Relaxed structures: Cmcm NbB(010) on Fm-3m Ir(111)

3 cells of NbB(010) on 5 of Ir(111), with [101] along [1-21]; the film is strained by +3.7% and −1.9% in the plane and −0.2% along its normal. The learned potential PET-MAD placed the film on the substrate, for up to three pairs of terminations. DFT then relaxed up to 6 Å on each side of the interface, with the rest of the substrate held and the rest of the film rigid, and the same atoms of each slab alone.

The interface (18 B, 30 Ir and 18 Nb atoms), relaxed in r2SCAN+rVV10:
66
Lattice="0 4.694 0 -6.7751 -2.347 0 0 0 38.4" pbc="T T F"
Ir -5.416 -1.566 6.944
Ir -6.771 0.781 6.944
Ir -4.061 0.781 6.944
Ir -1.351 0.781 6.944
Ir -2.706 3.128 6.944
Ir -6.772 -0.784 9.108
Ir -4.062 -0.784 9.108
Ir -5.417 1.563 9.108
Ir -2.707 1.563 9.108
Ir -1.352 3.91 9.108
Ir -5.42 0 11.31
Ir -2.71 0 11.31
Ir 0 0 11.31
Ir -4.065 2.347 11.31
Ir -1.355 2.347 11.31
Ir -5.418 -1.562 13.538
Ir -4.059 0.788 13.532
Ir -1.354 0.791 13.522
Ir -2.704 3.138 13.519
Ir -0.001 3.136 13.532
Ir -4.064 -0.772 15.733
Ir -5.421 1.553 15.725
Ir -2.711 1.586 15.732
Ir -0.001 1.577 15.739
Ir -1.353 3.929 15.736
Ir -5.423 -0.029 17.995
Ir -2.671 0.008 17.956
Ir -4.075 2.336 17.95
Ir -1.412 2.359 17.976
Ir -0.001 4.682 17.963
Nb -0.896 1.154 20.229
Nb -5.429 1.266 20.228
Nb -3.179 3.497 20.222
B -5.425 -1.14 21.161
B -3.168 1.186 21.16
B -0.912 3.534 21.159
B -6.553 0.03 22.059
B -2.046 0.01 22.074
B -4.294 2.374 22.1
Nb -4.3 0.027 22.845
Nb -2.036 2.361 22.848
Nb -6.559 2.373 22.853
Nb -6.557 0.022 24.694
Nb -2.039 0.021 24.694
Nb -4.299 2.37 24.694
B -4.298 0.022 25.429
B -6.557 2.369 25.429
B -2.04 2.369 25.429
B -5.428 1.197 26.472
B -0.911 1.197 26.472
B -3.17 3.544 26.472
Nb -5.428 -1.15 27.21
Nb -3.169 1.197 27.21
Nb -0.911 3.544 27.21
Nb -5.426 1.195 29.024
Nb -0.909 1.195 29.024
Nb -3.168 3.542 29.024
B -5.427 -1.152 29.765
B -3.169 1.195 29.765
B -0.911 3.542 29.765
B -6.556 0.019 30.775
B -2.039 0.019 30.775
B -4.298 2.366 30.775
Nb -4.296 0.023 31.491
Nb -6.555 2.37 31.491
Nb -2.038 2.37 31.491

The strained slab of Cmcm NbB(010) alone (18 B and 18 Nb atoms), relaxed in r2SCAN+rVV10:
36
Lattice="0 4.694 0 -6.7751 -2.347 0 0 0 25.6" pbc="T T F"
Nb -5.43 1.239 7.207
Nb -0.913 1.239 7.207
Nb -3.172 3.586 7.207
B -5.43 -1.108 7.956
B -3.172 1.239 7.956
B -0.913 3.586 7.956
B -6.559 0.065 8.923
B -2.043 0.065 8.923
B -4.301 2.412 8.923
Nb -4.301 0.065 9.691
Nb -6.559 2.412 9.69
Nb -2.042 2.412 9.69
Nb -6.559 0.065 11.549
Nb -2.042 0.066 11.549
Nb -4.301 2.413 11.549
B -4.301 0.065 12.279
B -6.559 2.412 12.279
B -2.043 2.412 12.279
B -5.43 1.24 13.322
B -0.914 1.24 13.322
B -3.172 3.587 13.322
Nb -5.43 -1.107 14.06
Nb -3.172 1.24 14.06
Nb -0.913 3.587 14.06
Nb -5.429 1.238 15.874
Nb -0.912 1.238 15.874
Nb -3.17 3.585 15.874
B -5.43 -1.109 16.615
B -3.171 1.238 16.615
B -0.913 3.585 16.615
B -6.559 0.062 17.625
B -2.042 0.062 17.625
B -4.3 2.409 17.625
Nb -4.299 0.066 18.341
Nb -6.557 2.413 18.341
Nb -2.041 2.413 18.341
